Relaxed point defects in ScVO3 (Pnma)

Each is one defect in a periodic cell, named by the atoms that it adds and removes. Nearby atoms may have rearranged, and its site needn't be the most stable one. Unless it was free, the lattice is the bulk crystal's, which may come from another functional.

One Sc vacancy (O48Sc15V16, net moment 1 μB), relaxed in r2SCAN:
79
Lattice="0 0 10.0647 -5.3358 7.6333 -5.0323 0 -15.2666 -20.1293" pbc="T T T"
O -4.284 -8.213 -21.679
Sc -3.034 -9.512 -20.278
V -5.323 -3.939 -20.229
V -5.333 -7.594 -20.146
O -3.72 -7.028 -19.187
O -1.153 -11.875 -18.646
O -2.352 -9.536 -18.337
V -2.625 -11.46 -17.652
Sc -4.991 -5.688 -17.725
V -2.701 -7.625 -17.63
O -4.334 -8.186 -16.679
O -1.627 -10.894 -16.041
O -0.326 -13.255 -15.612
Sc -3.042 -9.485 -15.201
V -5.334 -7.574 -15.017
V -5.33 -3.879 -15.013
O -5.002 -1.932 -14.395
O -3.587 -7.216 -14.3
O -3.58 -4.213 -14.314
O -0.992 -11.897 -13.494
O -2.335 -9.5 -13.284
V -2.664 -11.413 -12.58
V -2.751 -7.563 -12.618
V -2.745 -3.928 -12.588
Sc -0.362 -9.584 -12.506
O -2.908 -5.688 -11.92
O -4.302 -3.191 -11.615
O -4.308 -0.53 -11.647
O -1.62 -10.872 -11.021
O -1.666 -8.128 -11.028
O -0.349 -13.357 -10.744
Sc -3.033 -1.937 -10.197
Sc -2.263 -5.726 -9.992
O -5.002 -1.945 -9.388
O -3.673 -4.322 -9.176
O -3.754 0.572 -9.119
O -1.047 -7.084 -8.52
O -1.033 -4.383 -8.518
O -2.336 -1.911 -8.267
Sc -4.982 1.908 -7.687
V -2.682 -3.819 -7.576
Sc -0.388 -9.528 -7.444
O -3.04 -5.718 -6.853
O -4.322 -3.297 -6.624
O -4.287 -0.574 -6.632
O -1.616 -8.2 -6.029
O -1.603 -3.245 -6.042
O -0.367 -5.72 -5.766
Sc -3.039 -1.98 -5.122
V -5.332 -0.015 -5.063
V -0.022 -7.648 -5.04
V -0.013 -3.803 -5.042
V -5.325 3.819 -5.049
Sc -2.303 -5.715 -4.945
O -4.993 5.743 -4.321
O -3.724 0.552 -4.089
O -3.703 3.259 -4.08
O -1.05 -7.071 -3.473
O -1.044 -4.347 -3.468
O -2.333 -1.942 -3.206
Sc -4.976 1.889 -2.639
V -2.664 -0.015 -2.514
Sc -0.371 -1.924 -2.4
O -3.021 1.917 -1.805
O -4.292 4.383 -1.571
O -1.637 -3.293 -0.96
O -1.623 -0.568 -0.955
O -0.304 -5.726 -0.724
Sc -2.354 1.9 0.103
O -4.994 5.749 0.709
O -3.754 3.235 0.946
O -1.154 0.421 1.494
V -2.629 0.012 2.49
Sc -0.372 -1.881 2.625
O -2.991 1.905 3.211
O -4.272 4.366 3.451
O -1.642 -0.547 4.101
Sc -2.354 1.903 5.147
O -1.069 0.595 6.599
